Relaxed structures: P4/mmm TaRu(110) on Fm-3m TiC(100)

4 cells of TaRu(110) on 6 of TiC(100), with [1-10] along [001]; the film is strained by +0.6% and −4.0% in the plane and +2.8% along its normal. The learned potential PET-MAD placed the film on the substrate, for up to three pairs of terminations. DFT then relaxed up to 6 Å on each side of the interface, with the rest of the substrate held and the rest of the film rigid, and the same atoms of each slab alone.

The interface (36 C, 24 Ru, 24 Ta and 36 Ti atoms), relaxed in r2SCAN+rVV10:
120
Lattice="3.0589 3.0589 0 -9.1767 9.1767 0 0 0 38.4" pbc="T T F"
C -0.001 3.059 7.118
C 3.058 3.059 7.118
C -3.06 6.118 7.118
C -0.001 6.118 7.118
C -6.119 9.177 7.118
C -3.06 9.177 7.118
Ti 1.528 1.53 7.218
Ti -1.531 4.589 7.218
Ti 1.528 4.589 7.218
Ti -4.59 7.648 7.218
Ti -1.531 7.648 7.218
Ti -4.59 10.707 7.218
Ti -0.001 0.002 9.308
C 1.528 1.529 9.291
Ti -3.06 3.061 9.308
Ti -0.001 3.061 9.308
C -1.531 4.588 9.291
C 1.528 4.588 9.291
Ti -6.119 6.12 9.308
Ti -3.06 6.12 9.308
C -4.59 7.647 9.291
C -1.531 7.647 9.291
Ti -6.119 9.178 9.308
C -4.59 10.706 9.291
C 0 3.058 11.444
C 3.059 3.058 11.444
C -3.059 6.117 11.444
C 0 6.117 11.444
C -6.118 9.176 11.444
C -3.059 9.176 11.444
Ti -1.53 1.532 11.452
Ti 1.528 1.532 11.452
Ti -4.589 4.591 11.452
Ti -1.53 4.591 11.452
Ti -7.648 7.649 11.452
Ti -4.589 7.649 11.452
Ti -0.002 0.01 13.588
C -1.519 1.54 13.607
C 1.531 1.535 13.633
Ti -3.049 3.058 13.586
Ti 0.007 3.067 13.595
C -1.524 4.591 13.628
Ti -3.071 6.121 13.586
C -4.601 7.639 13.607
C -1.537 7.648 13.629
Ti -6.117 9.167 13.589
Ti -3.069 9.171 13.597
C -4.591 10.702 13.633
Ti -1.497 1.556 15.749
Ti -1.53 4.607 15.691
Ti -1.533 7.632 15.691
Ti -7.63 10.706 15.693
Ti -4.609 10.706 15.696
C -3.057 3.073 15.778
C 0.03 3.086 15.781
C -3.063 6.107 15.779
Ti -4.623 7.622 15.753
C -9.163 9.176 15.799
C -6.135 9.178 15.8
C -3.091 9.151 15.784
Ti -3.024 3.042 17.822
Ti 0.09 3.155 17.823
Ti -3.093 6.137 17.825
Ti -3.153 9.085 17.831
Ti -0.015 0.03 17.861
Ti -6.107 9.144 17.861
C -1.443 1.613 17.958
C -4.677 7.567 17.963
C -1.526 4.577 18.341
C 1.498 1.534 18.42
C -4.59 4.604 18.354
C -7.63 7.643 18.409
Ta -0.924 2.082 20.055
Ta -3.05 4.583 20.095
Ta -5.178 7.082 20.06
Ta -7.646 9.173 20.182
Ru -0.491 5.006 20.319
Ru -2.546 7.206 20.321
Ru 1.966 2.539 20.38
Ru -5.034 9.698 20.376
Ta 0.711 3.769 22.287
Ta -3.765 8.451 22.27
Ru -1.948 3.407 22.421
Ru -4.153 5.747 22.424
Ta -1.523 6.11 22.411
Ru 0.328 1.122 22.466
Ru -6.445 8.047 22.462
Ta -6.114 10.7 22.61
Ta -0.807 2.299 24.602
Ru 1.746 2.793 24.632
Ta -3.055 4.582 24.641
Ru -0.415 4.978 24.613
Ta -5.305 6.864 24.59
Ru -2.638 7.244 24.613
Ru -4.795 9.425 24.629
Ta -7.643 9.17 24.676
Ru 0.384 1.14 26.838
Ru -1.91 3.434 26.838
Ta 0.769 3.817 26.812
Ru -4.204 5.729 26.838
Ta -1.525 6.111 26.812
Ru -6.498 8.023 26.838
Ta -3.819 8.405 26.812
Ta -6.113 10.7 26.812
Ru 1.914 2.672 29.028
Ru -0.38 4.966 29.028
Ru -2.674 7.26 29.028
Ru -4.968 9.555 29.028
Ta -0.76 2.288 29.09
Ta -3.054 4.582 29.09
Ta -5.348 6.876 29.09
Ta -7.643 9.17 29.09
Ru 0.388 1.146 31.111
Ru -1.906 3.44 31.111
Ru -4.2 5.734 31.111
Ru -6.495 8.028 31.111
Ta 0.773 3.821 31.334
Ta -1.521 6.115 31.334
Ta -3.816 8.409 31.334
Ta -6.11 10.703 31.334

The strained slab of P4/mmm TaRu(110) alone (24 Ru and 24 Ta atoms), relaxed in r2SCAN+rVV10:
48
Lattice="3.0589 3.0589 0 -9.1767 9.1767 0 0 0 25.6" pbc="T T F"
Ta -0.761 2.285 7.182
Ta -3.055 4.579 7.178
Ta -5.35 6.873 7.176
Ta -7.644 9.168 7.18
Ru 1.914 2.67 7.466
Ru -0.381 4.964 7.464
Ru -2.675 7.259 7.464
Ru -4.969 9.552 7.463
Ru 0.387 1.137 9.496
Ru -1.913 3.436 9.492
Ta 0.767 3.815 9.47
Ru -4.206 5.73 9.494
Ta -1.528 6.11 9.469
Ru -6.494 8.017 9.491
Ta -3.821 8.403 9.467
Ta -6.115 10.697 9.47
Ta -0.763 2.285 11.718
Ru 1.914 2.667 11.696
Ta -3.057 4.579 11.72
Ru -0.382 4.962 11.693
Ta -5.351 6.873 11.721
Ru -2.675 7.257 11.694
Ta -7.644 9.166 11.719
Ru -4.968 9.549 11.692
Ru 0.383 1.137 13.913
Ru -1.911 3.431 13.913
Ta 0.768 3.813 13.887
Ru -4.205 5.725 13.913
Ta -1.526 6.107 13.887
Ru -6.5 8.019 13.913
Ta -3.82 8.402 13.887
Ta -6.115 10.696 13.887
Ru 1.913 2.668 16.103
Ru -0.381 4.962 16.103
Ru -2.675 7.257 16.103
Ru -4.97 9.551 16.103
Ta -0.761 2.284 16.165
Ta -3.056 4.578 16.165
Ta -5.35 6.872 16.165
Ta -7.644 9.166 16.165
Ru 0.387 1.142 18.186
Ru -1.907 3.436 18.186
Ru -4.202 5.73 18.186
Ru -6.496 8.024 18.186
Ta 0.772 3.817 18.409
Ta -1.523 6.111 18.409
Ta -3.817 8.405 18.409
Ta -6.111 10.699 18.409
